Relaxed structures from a DFT study of interstitial Mn in Ge (Fd-3m)

They can include metastable forms and reference structures, such as a clean host or a free molecule. Learned potentials proposed many of the starting structures, and made any amorphous part.

A periodic cell (Ge216Mn, charge +1, net moment 4 μB), relaxed in HSE06:
217
Lattice="-16.9712 0.0001 0 -0.0001 16.9732 0 0 0 -16.9735" pbc="T T T"
Ge -16.245 0.687 -16.288
Ge -10.6 0.705 -16.272
Ge -4.968 0.719 -16.285
Ge -13.429 3.523 -16.273
Ge -7.778 3.539 -16.268
Ge -2.142 3.555 -16.288
Ge -16.277 6.372 -16.273
Ge -10.607 6.365 -16.266
Ge -4.955 6.372 -16.273
Ge -13.435 9.194 -16.266
Ge -7.781 9.194 -16.268
Ge -2.124 9.201 -16.272
Ge -16.261 12.023 -16.268
Ge -10.607 12.02 -16.268
Ge -4.953 12.02 -16.268
Ge -13.429 14.846 -16.273
Ge -7.781 14.849 -16.268
Ge -2.11 14.833 -16.285
Ge -12.009 2.12 -14.856
Ge -0.72 2.109 -14.932
Ge -14.823 4.978 -14.879
Ge -9.192 4.952 -14.853
Ge -3.545 4.957 -14.858
Ge -12.021 7.78 -14.853
Ge -6.366 7.783 -14.853
Ge -0.709 7.792 -14.856
Ge -14.848 10.609 -14.853
Ge -9.197 10.604 -14.853
Ge -3.538 10.61 -14.854
Ge -12.018 13.435 -14.853
Ge -6.377 13.425 -14.856
Ge -3.601 16.201 -14.909
Ge -14.843 16.257 -14.858
Ge -9.191 16.263 -14.854
Ge -6.368 2.124 -14.85
Ge -0.705 13.433 -14.85
Ge -13.415 0.688 -13.456
Ge -2.176 0.653 -13.544
Ge -16.236 3.564 -13.466
Ge -2.141 6.386 -13.456
Ge -7.781 0.707 -13.439
Ge -10.603 3.537 -13.438
Ge -4.947 3.539 -13.441
Ge -13.428 6.372 -13.424
Ge -7.778 6.367 -13.44
Ge -16.264 9.198 -13.438
Ge -10.609 9.192 -13.436
Ge -4.956 9.201 -13.44
Ge -13.434 12.023 -13.44
Ge -7.786 12.015 -13.437
Ge -2.121 12.02 -13.439
Ge -10.6 14.845 -13.44
Ge -4.974 14.828 -13.424
Ge -16.261 14.855 -13.441
Ge -14.771 2.109 -12.01
Ge -9.191 2.122 -12.023
Ge -3.535 2.118 -12.018
Mn -0.692 2.137 -12.039
Ge -6.368 4.948 -12.025
Ge -12.009 4.955 -12.021
Ge -0.72 5.03 -12.01
Ge -14.845 7.792 -12.021
Ge -9.189 7.782 -12.023
Ge -3.54 7.792 -12.024
Ge -12.018 10.612 -12.023
Ge -6.365 10.613 -12.023
Ge -0.707 10.61 -12.023
Ge -14.852 13.434 -12.025
Ge -9.189 13.436 -12.023
Ge -3.532 13.432 -12.022
Ge -12.008 16.262 -12.024
Ge -6.369 16.27 -12.022
Ge -0.711 16.267 -12.019
Ge -16.158 0.652 -10.553
Ge -10.602 0.707 -10.608
Ge -4.948 0.7 -10.601
Ge -7.781 3.538 -10.608
Ge -13.415 3.555 -10.588
Ge -2.176 3.642 -10.553
Ge -16.245 6.386 -10.588
Ge -10.6 6.371 -10.606
Ge -4.968 6.384 -10.62
Ge -13.43 9.201 -10.606
Ge -7.78 9.2 -10.609
Ge -2.122 9.198 -10.608
Ge -16.262 12.02 -10.608
Ge -10.601 12.021 -10.609
Ge -4.95 12.024 -10.606
Ge -13.416 14.833 -10.62
Ge -7.778 14.851 -10.606
Ge -2.128 14.854 -10.601
Ge -12.008 2.123 -9.19
Ge -6.369 2.121 -9.198
Ge -0.711 2.117 -9.195
Ge -14.843 4.957 -9.185
Ge -9.191 4.953 -9.191
Ge -12.018 7.783 -9.194
Ge -6.373 7.788 -9.189
Ge -0.706 7.792 -9.189
Ge -14.848 10.61 -9.191
Ge -9.193 10.608 -9.191
Ge -3.537 10.609 -9.192
Ge -12.012 13.428 -9.189
Ge -6.365 13.436 -9.193
Ge -0.708 13.432 -9.198
Ge -9.192 16.265 -9.192
Ge -3.541 16.26 -9.188
Ge -3.601 5.009 -9.129
Ge -14.792 16.201 -9.129
Ge -13.416 0.719 -7.761
Ge -7.778 0.705 -7.779
Ge -2.128 0.7 -7.781
Ge -16.261 3.54 -7.783
Ge -10.6 3.538 -7.773
Ge -4.974 3.523 -7.756
Ge -13.429 6.372 -7.774
Ge -7.781 6.367 -7.777
Ge -2.11 6.384 -7.761
Ge -16.262 9.201 -7.773
Ge -10.606 9.195 -7.777
Ge -4.951 9.197 -7.778
Ge -13.433 12.02 -7.777
Ge -7.779 12.022 -7.779
Ge -2.124 12.024 -7.779
Ge -16.277 14.828 -7.756
Ge -4.955 14.847 -7.775
Ge -10.604 14.85 -7.778
Ge -14.852 2.124 -6.361
Ge -9.188 2.121 -6.364
Ge -3.532 2.121 -6.36
Ge -0.705 4.948 -6.361
Ge -12.018 4.952 -6.363
Ge -6.377 4.955 -6.352
Ge -14.848 7.783 -6.363
Ge -9.194 7.781 -6.362
Ge -3.54 7.788 -6.356
Ge -12.02 10.607 -6.362
Ge -6.366 10.609 -6.364
Ge -0.707 10.613 -6.364
Ge -14.845 13.425 -6.352
Ge -9.192 13.436 -6.364
Ge -3.537 13.436 -6.364
Ge -12.012 16.261 -6.356
Ge -6.365 16.265 -6.364
Ge -0.708 16.27 -6.36
Ge -4.95 0.705 -4.951
Ge -13.434 3.539 -4.951
Ge -16.261 6.367 -4.951
Ge -4.951 12.022 -4.95
Ge -7.779 14.851 -4.95
Ge -2.124 14.851 -4.952
Ge -16.262 0.707 -4.948
Ge -10.601 0.708 -4.949
Ge -7.786 3.536 -4.943
Ge -2.121 3.538 -4.948
Ge -10.607 6.366 -4.948
Ge -4.953 6.367 -4.948
Ge -13.434 9.194 -4.948
Ge -7.779 9.195 -4.95
Ge -2.121 9.2 -4.949
Ge -16.264 12.015 -4.943
Ge -10.606 12.022 -4.95
Ge -13.433 14.849 -4.948
Ge -12.018 2.122 -3.54
Ge -6.365 2.121 -3.54
Ge -0.707 2.122 -3.537
Ge -14.848 4.952 -3.537
Ge -9.197 4.952 -3.532
Ge -3.538 4.953 -3.538
Ge -12.021 7.78 -3.535
Ge -6.367 7.781 -3.535
Ge -0.707 7.782 -3.54
Ge -14.849 10.604 -3.532
Ge -9.193 10.608 -3.536
Ge -3.538 10.608 -3.536
Ge -12.02 13.435 -3.535
Ge -6.366 13.436 -3.537
Ge -0.708 13.436 -3.54
Ge -14.848 16.263 -3.538
Ge -9.193 16.264 -3.536
Ge -3.537 16.264 -3.537
Ge -13.43 0.705 -2.129
Ge -7.78 0.708 -2.128
Ge -2.122 0.707 -2.126
Ge -16.263 3.537 -2.126
Ge -10.609 3.535 -2.12
Ge -4.956 3.538 -2.129
Ge -13.435 6.365 -2.122
Ge -7.781 6.366 -2.122
Ge -2.124 6.371 -2.129
Ge -16.265 9.192 -2.12
Ge -10.607 9.194 -2.122
Ge -4.952 9.195 -2.123
Ge -13.434 12.02 -2.122
Ge -7.779 12.022 -2.123
Ge -2.121 12.021 -2.128
Ge -16.262 14.845 -2.129
Ge -10.606 14.849 -2.123
Ge -4.951 14.85 -2.125
Ge -14.845 2.12 -0.72
Ge -9.189 2.122 -0.71
Ge -3.54 2.123 -0.72
Ge -12.021 4.952 -0.708
Ge -6.366 4.952 -0.71
Ge -0.709 4.955 -0.72
Ge -14.848 7.78 -0.708
Ge -9.194 7.78 -0.708
Ge -3.536 7.783 -0.71
Ge -12.021 10.607 -0.708
Ge -6.367 10.607 -0.709
Ge -0.707 10.612 -0.71
Ge -14.848 13.435 -0.71
Ge -9.194 13.435 -0.709
Ge -3.54 13.428 -0.716
Ge -12.018 16.266 -0.71
Ge -6.373 16.261 -0.716
Ge -0.706 16.261 -0.72

A periodic cell (Ge216Mn, charge +2, net moment 5 μB), relaxed in HSE06:
217
Lattice="-16.9712 0.0001 0 -0.0001 16.9732 0 0 0 -16.9735" pbc="T T T"
Ge -16.283 0.723 -16.285
Ge -10.584 0.73 -16.251
Ge -4.954 0.712 -16.27
Ge -13.434 3.543 -16.267
Ge -7.774 3.54 -16.265
Ge -2.126 3.539 -16.27
Ge -16.266 6.358 -16.267
Ge -10.603 6.361 -16.27
Ge -4.955 6.36 -16.265
Ge -13.417 9.177 -16.285
Ge -7.775 9.189 -16.27
Ge -2.145 9.17 -16.25
Ge -16.338 11.948 -16.34
Ge -10.591 12.004 -16.285
Ge -4.957 12.021 -16.267
Ge -13.362 14.925 -16.34
Ge -7.772 14.853 -16.267
Ge -2.138 14.87 -16.285
Ge -12.02 2.134 -14.853
Ge -6.364 2.123 -14.851
Ge -0.709 2.134 -14.85
Ge -14.85 4.95 -14.851
Ge -9.191 4.95 -14.851
Ge -3.538 4.95 -14.851
Ge -12.02 7.766 -14.85
Ge -6.365 7.777 -14.851
Ge -0.709 7.766 -14.853
Ge -14.85 10.556 -14.851
Ge -9.18 10.606 -14.85
Ge -3.549 10.606 -14.853
Mn -14.85 13.437 -14.852
Ge -11.97 13.437 -14.851
Ge -6.365 13.437 -14.851
Ge -0.759 13.437 -14.851
Ge -14.85 16.317 -14.851
Ge -9.18 16.268 -14.853
Ge -3.549 16.267 -14.85
Ge -2.145 0.73 -13.452
Ge -10.584 9.17 -13.452
Ge -13.417 0.723 -13.418
Ge -7.775 0.712 -13.433
Ge -16.266 3.543 -13.435
Ge -10.602 3.54 -13.433
Ge -4.955 3.54 -13.437
Ge -13.434 6.358 -13.435
Ge -7.774 6.36 -13.437
Ge -2.127 6.361 -13.433
Ge -16.283 9.177 -13.418
Ge -4.954 9.189 -13.433
Ge -13.362 11.949 -13.363
Ge -7.772 12.021 -13.435
Ge -2.138 12.003 -13.418
Ge -16.338 14.925 -13.363
Ge -10.591 14.87 -13.418
Ge -4.957 14.853 -13.435
Ge -14.851 2.134 -12.021
Ge -9.189 2.125 -12.021
Ge -3.547 2.132 -12.015
Ge -12.018 4.95 -12.019
Ge -6.364 4.95 -12.02
Ge -0.711 4.951 -12.019
Ge -14.849 7.766 -12.021
Ge -9.182 7.768 -12.015
Ge -3.54 7.775 -12.021
Ge -11.95 10.536 -11.95
Ge -6.364 10.605 -12.019
Ge -0.718 10.597 -12.012
Ge -14.85 13.437 -11.971
Ge -9.18 13.436 -12.021
Ge -3.549 13.438 -12.021
Ge -12.011 16.276 -12.012
Ge -6.365 16.269 -12.019
Ge -0.78 16.338 -11.95
Ge -16.249 0.73 -10.585
Ge -10.598 0.717 -10.598
Ge -4.954 0.71 -10.605
Ge -13.432 3.54 -10.603
Ge -7.777 3.538 -10.606
Ge -2.124 3.539 -10.605
Ge -16.268 6.361 -10.603
Ge -10.605 6.361 -10.605
Ge -4.952 6.363 -10.606
Ge -13.451 9.17 -10.585
Ge -7.775 9.191 -10.605
Ge -2.131 9.184 -10.598
Ge -16.283 12.004 -10.592
Ge -10.584 12.038 -10.585
Ge -4.954 12.018 -10.603
Ge -2.145 14.836 -10.585
Ge -13.417 14.87 -10.592
Ge -7.775 14.855 -10.603
Ge -12.02 2.125 -9.19
Ge -6.365 2.124 -9.191
Ge -0.715 2.132 -9.183
Ge -9.191 4.949 -9.191
Ge -14.85 4.95 -9.191
Ge -3.539 4.951 -9.191
Ge -12.015 7.768 -9.183
Ge -6.364 7.776 -9.191
Ge -0.709 7.775 -9.19
Ge -14.849 10.606 -9.181
Ge -9.182 10.601 -9.183
Ge -3.54 10.606 -9.19
Ge -12.02 13.436 -9.181
Ge -6.365 13.437 -9.191
Ge -0.709 13.438 -9.181
Ge -14.852 16.267 -9.181
Ge -9.19 16.267 -9.19
Ge -3.547 16.272 -9.183
Ge -13.432 0.712 -7.775
Ge -7.777 0.709 -7.777
Ge -2.124 0.71 -7.776
Ge -16.264 3.54 -7.775
Ge -10.605 3.537 -7.777
Ge -4.951 3.537 -7.778
Ge -13.436 6.36 -7.775
Ge -7.778 6.364 -7.778
Ge -2.124 6.363 -7.777
Ge -16.268 9.189 -7.775
Ge -10.605 9.191 -7.776
Ge -4.952 9.191 -7.777
Ge -13.434 12.021 -7.772
Ge -7.774 12.023 -7.775
Ge -2.127 12.018 -7.775
Ge -16.266 14.853 -7.772
Ge -10.603 14.855 -7.775
Ge -4.955 14.851 -7.775
Ge -14.85 2.124 -6.365
Ge -9.191 2.124 -6.366
Ge -3.539 2.124 -6.364
Ge -12.019 4.95 -6.365
Ge -6.365 4.95 -6.365
Ge -0.71 4.95 -6.365
Ge -14.85 7.777 -6.365
Ge -9.191 7.776 -6.364
Ge -3.539 7.776 -6.366
Ge -12.018 10.605 -6.364
Ge -6.365 10.605 -6.365
Ge -0.711 10.605 -6.365
Ge -14.85 13.437 -6.365
Ge -9.191 13.437 -6.365
Ge -3.538 13.437 -6.365
Ge -12.019 16.269 -6.365
Ge -6.365 16.268 -6.365
Ge -0.711 16.269 -6.364
Ge -16.268 0.712 -4.954
Ge -10.605 0.71 -4.954
Ge -4.952 0.709 -4.952
Ge -13.436 3.54 -4.955
Ge -7.778 3.537 -4.951
Ge -2.124 3.538 -4.952
Ge -16.264 6.36 -4.955
Ge -10.605 6.363 -4.952
Ge -4.951 6.364 -4.951
Ge -13.432 9.189 -4.954
Ge -7.777 9.191 -4.952
Ge -2.124 9.191 -4.954
Ge -16.266 12.021 -4.957
Ge -10.603 12.018 -4.954
Ge -4.955 12.023 -4.955
Ge -13.434 14.853 -4.957
Ge -7.774 14.851 -4.955
Ge -2.127 14.855 -4.954
Ge -12.015 2.132 -3.547
Ge -6.364 2.124 -3.538
Ge -0.709 2.125 -3.539
Ge -3.539 4.949 -3.538
Ge -14.85 4.95 -3.538
Ge -9.191 4.951 -3.538
Ge -12.02 7.776 -3.539
Ge -6.365 7.776 -3.538
Ge -0.715 7.768 -3.547
Ge -14.851 10.606 -3.549
Ge -9.189 10.606 -3.539
Ge -3.547 10.601 -3.547
Ge -12.02 13.438 -3.549
Ge -6.365 13.437 -3.538
Ge -0.709 13.436 -3.549
Ge -14.849 16.268 -3.549
Ge -9.182 16.273 -3.547
Ge -3.54 16.267 -3.539
Ge -13.451 0.73 -2.145
Ge -7.775 0.71 -2.124
Ge -2.131 0.717 -2.131
Ge -16.268 3.54 -2.126
Ge -10.605 3.539 -2.124
Ge -4.952 3.537 -2.124
Ge -13.432 6.361 -2.126
Ge -7.777 6.363 -2.124
Ge -2.124 6.361 -2.124
Ge -16.249 9.17 -2.145
Ge -10.598 9.184 -2.131
Ge -4.954 9.191 -2.124
Ge -13.417 12.004 -2.138
Ge -7.775 12.018 -2.126
Ge -2.145 12.038 -2.145
Ge -10.584 14.836 -2.145
Ge -16.283 14.87 -2.138
Ge -4.954 14.855 -2.126
Ge -0.78 10.536 -0.779
Ge -14.85 13.437 -0.758
Ge -11.949 16.338 -0.779
Ge -14.849 2.134 -0.709
Ge -9.182 2.132 -0.714
Ge -3.54 2.125 -0.708
Ge -0.711 4.95 -0.71
Ge -12.018 4.951 -0.71
Ge -6.365 4.95 -0.71
Ge -14.851 7.766 -0.709
Ge -9.19 7.776 -0.708
Ge -3.547 7.768 -0.714
Ge -12.011 10.597 -0.718
Ge -6.365 10.605 -0.71
Ge -9.18 13.438 -0.709
Ge -3.549 13.435 -0.709
Ge -6.364 16.269 -0.71
Ge -0.718 16.276 -0.717

A periodic cell (Ge216Mn, charge +1, net moment 4 μB), relaxed in HSE06:
217
Lattice="-16.9712 0.0001 0 -0.0001 16.9732 0 0 0 -16.9735" pbc="T T T"
Ge -16.29 0.743 -16.292
Ge -10.598 0.718 -16.255
Ge -4.953 0.71 -16.269
Ge -13.434 3.542 -16.268
Ge -7.779 3.536 -16.266
Ge -2.131 3.547 -16.269
Ge -16.265 6.361 -16.268
Ge -10.605 6.365 -16.269
Ge -4.959 6.36 -16.267
Ge -13.432 9.193 -16.27
Ge -7.776 9.191 -16.269
Ge -2.144 9.169 -16.255
Ge -16.345 11.955 -16.35
Ge -10.601 12.006 -16.277
Ge -4.953 12.022 -16.268
Ge -13.414 14.937 -16.288
Ge -7.776 14.852 -16.267
Ge -2.125 14.862 -16.273
Ge -12.012 2.14 -14.85
Ge -6.364 2.123 -14.852
Ge -0.716 2.14 -14.854
Ge -14.85 4.952 -14.852
Ge -9.188 4.956 -14.853
Ge -3.54 4.956 -14.852
Ge -12.024 7.773 -14.853
Ge -6.364 7.78 -14.852
Ge -0.704 7.773 -14.851
Ge -14.85 10.61 -14.852
Ge -9.184 10.607 -14.852
Ge -3.544 10.607 -14.853
Ge -6.364 13.437 -14.852
Ge -0.736 13.422 -14.857
Mn -14.85 13.46 -14.852
Ge -9.186 16.267 -14.851
Ge -3.542 16.267 -14.853
Ge -14.85 16.387 -14.852
Ge -11.992 13.422 -14.847
Ge -13.409 0.743 -13.411
Ge -7.775 0.71 -13.435
Ge -2.131 0.719 -13.449
Ge -16.265 3.542 -13.437
Ge -10.597 3.547 -13.435
Ge -4.949 3.536 -13.438
Ge -13.434 6.361 -13.436
Ge -7.769 6.36 -13.438
Ge -2.123 6.365 -13.435
Ge -16.268 9.193 -13.434
Ge -10.584 9.169 -13.449
Ge -4.952 9.191 -13.436
Ge -13.354 11.955 -13.356
Ge -7.775 12.022 -13.436
Ge -2.127 12.006 -13.427
Ge -16.285 14.938 -13.415
Ge -10.603 14.862 -13.431
Ge -4.952 14.852 -13.438
Ge -14.848 2.14 -12.014
Ge -9.19 2.124 -12.023
Ge -3.539 2.124 -12.02
Ge -6.361 4.947 -12.021
Ge -12.018 4.952 -12.02
Ge -0.709 4.952 -12.021
Ge -14.851 7.773 -12.026
Ge -9.18 7.767 -12.018
Ge -3.538 7.777 -12.022
Ge -11.955 10.539 -11.957
Ge -6.364 10.606 -12.022
Ge -0.712 10.597 -12.018
Ge -14.845 13.422 -11.993
Ge -9.187 13.44 -12.025
Ge -3.542 13.434 -12.025
Ge -12.014 16.273 -12.016
Ge -6.364 16.267 -12.022
Ge -0.749 16.3 -11.982
Ge -16.252 0.718 -10.599
Ge -10.601 0.714 -10.603
Ge -4.95 0.707 -10.608
Ge -13.433 3.547 -10.599
Ge -7.776 3.535 -10.607
Ge -2.122 3.537 -10.608
Ge -16.266 6.365 -10.607
Ge -10.604 6.362 -10.605
Ge -4.95 6.363 -10.608
Ge -13.447 9.17 -10.586
Ge -7.775 9.191 -10.607
Ge -2.127 9.187 -10.603
Ge -16.275 12.006 -10.602
Ge -10.587 12.036 -10.589
Ge -4.952 12.019 -10.607
Ge -2.135 14.836 -10.595
Ge -13.429 14.862 -10.605
Ge -7.777 14.854 -10.606
Ge -12.021 2.125 -9.191
Ge -6.363 2.121 -9.193
Ge -0.71 2.124 -9.191
Ge -9.19 4.948 -9.192
Ge -3.536 4.95 -9.193
Ge -14.85 4.956 -9.189
Ge -12.016 7.767 -9.182
Ge -6.363 7.777 -9.193
Ge -0.708 7.777 -9.192
Ge -14.849 10.607 -9.186
Ge -9.183 10.603 -9.185
Ge -3.537 10.607 -9.193
Ge -12.023 13.44 -9.189
Ge -6.364 13.437 -9.194
Ge -0.705 13.434 -9.188
Ge -14.849 16.267 -9.188
Ge -9.191 16.267 -9.192
Ge -3.541 16.267 -9.189
Ge -13.433 0.71 -7.777
Ge -7.777 0.708 -7.778
Ge -2.122 0.707 -7.779
Ge -16.263 3.536 -7.78
Ge -10.605 3.535 -7.778
Ge -4.95 3.536 -7.779
Ge -13.435 6.36 -7.77
Ge -7.777 6.364 -7.779
Ge -2.122 6.363 -7.779
Ge -16.266 9.191 -7.778
Ge -10.605 9.191 -7.777
Ge -4.95 9.192 -7.779
Ge -13.434 12.022 -7.777
Ge -7.774 12.023 -7.776
Ge -2.123 12.019 -7.778
Ge -16.264 14.852 -7.777
Ge -10.604 14.854 -7.778
Ge -4.952 14.85 -7.777
Ge -14.85 2.123 -6.365
Ge -9.191 2.121 -6.365
Ge -3.537 2.121 -6.366
Ge -12.019 4.947 -6.362
Ge -6.364 4.949 -6.365
Ge -0.709 4.946 -6.369
Ge -14.85 7.779 -6.365
Ge -9.191 7.777 -6.364
Ge -3.537 7.777 -6.367
Ge -12.02 10.606 -6.366
Ge -6.364 10.605 -6.365
Ge -0.708 10.606 -6.365
Ge -14.85 13.437 -6.365
Ge -9.192 13.437 -6.365
Ge -3.536 13.437 -6.366
Ge -12.02 16.267 -6.365
Ge -6.364 16.266 -6.365
Ge -0.709 16.267 -6.366
Ge -16.266 0.71 -4.954
Ge -10.606 0.707 -4.952
Ge -4.951 0.707 -4.952
Ge -13.436 3.536 -4.95
Ge -7.778 3.536 -4.951
Ge -2.123 3.535 -4.953
Ge -16.264 6.36 -4.96
Ge -10.606 6.363 -4.951
Ge -4.951 6.364 -4.952
Ge -13.434 9.191 -4.953
Ge -7.778 9.192 -4.951
Ge -2.123 9.191 -4.954
Ge -16.265 12.022 -4.954
Ge -10.605 12.019 -4.953
Ge -4.954 12.023 -4.955
Ge -13.435 14.852 -4.954
Ge -7.776 14.85 -4.953
Ge -2.124 14.854 -4.953
Ge -12.018 2.124 -3.54
Ge -6.365 2.121 -3.538
Ge -0.707 2.124 -3.539
Ge -9.192 4.95 -3.537
Ge -3.538 4.948 -3.539
Ge -14.849 4.956 -3.541
Ge -12.02 7.777 -3.539
Ge -6.365 7.777 -3.538
Ge -0.712 7.767 -3.549
Ge -14.85 10.607 -3.545
Ge -9.191 10.607 -3.538
Ge -3.545 10.603 -3.546
Ge -12.023 13.434 -3.543
Ge -6.364 13.437 -3.537
Ge -0.705 13.44 -3.542
Ge -14.851 16.267 -3.543
Ge -9.187 16.267 -3.542
Ge -3.538 16.267 -3.538
Ge -13.447 0.719 -2.132
Ge -7.778 0.707 -2.123
Ge -2.127 0.714 -2.127
Ge -16.267 3.547 -2.132
Ge -10.606 3.537 -2.123
Ge -4.952 3.535 -2.124
Ge -13.433 6.365 -2.124
Ge -7.778 6.363 -2.123
Ge -2.125 6.362 -2.125
Ge -16.252 9.17 -2.144
Ge -10.601 9.187 -2.128
Ge -4.953 9.191 -2.124
Ge -13.424 12.006 -2.129
Ge -7.776 12.019 -2.124
Ge -2.141 12.036 -2.142
Ge -10.593 14.836 -2.136
Ge -16.27 14.862 -2.126
Ge -4.951 14.854 -2.124
Ge -0.774 10.539 -0.774
Ge -14.851 2.14 -0.717
Ge -9.19 2.124 -0.711
Ge -3.538 2.124 -0.708
Ge -6.367 4.946 -0.71
Ge -12.019 4.952 -0.71
Ge -0.71 4.952 -0.711
Ge -14.849 7.773 -0.705
Ge -9.19 7.777 -0.709
Ge -3.548 7.767 -0.713
Ge -12.016 10.597 -0.712
Ge -6.364 10.606 -0.709
Ge -14.855 13.422 -0.738
Ge -9.186 13.434 -0.706
Ge -3.541 13.44 -0.705
Ge -11.98 16.3 -0.749
Ge -6.365 16.267 -0.709
Ge -0.714 16.273 -0.714
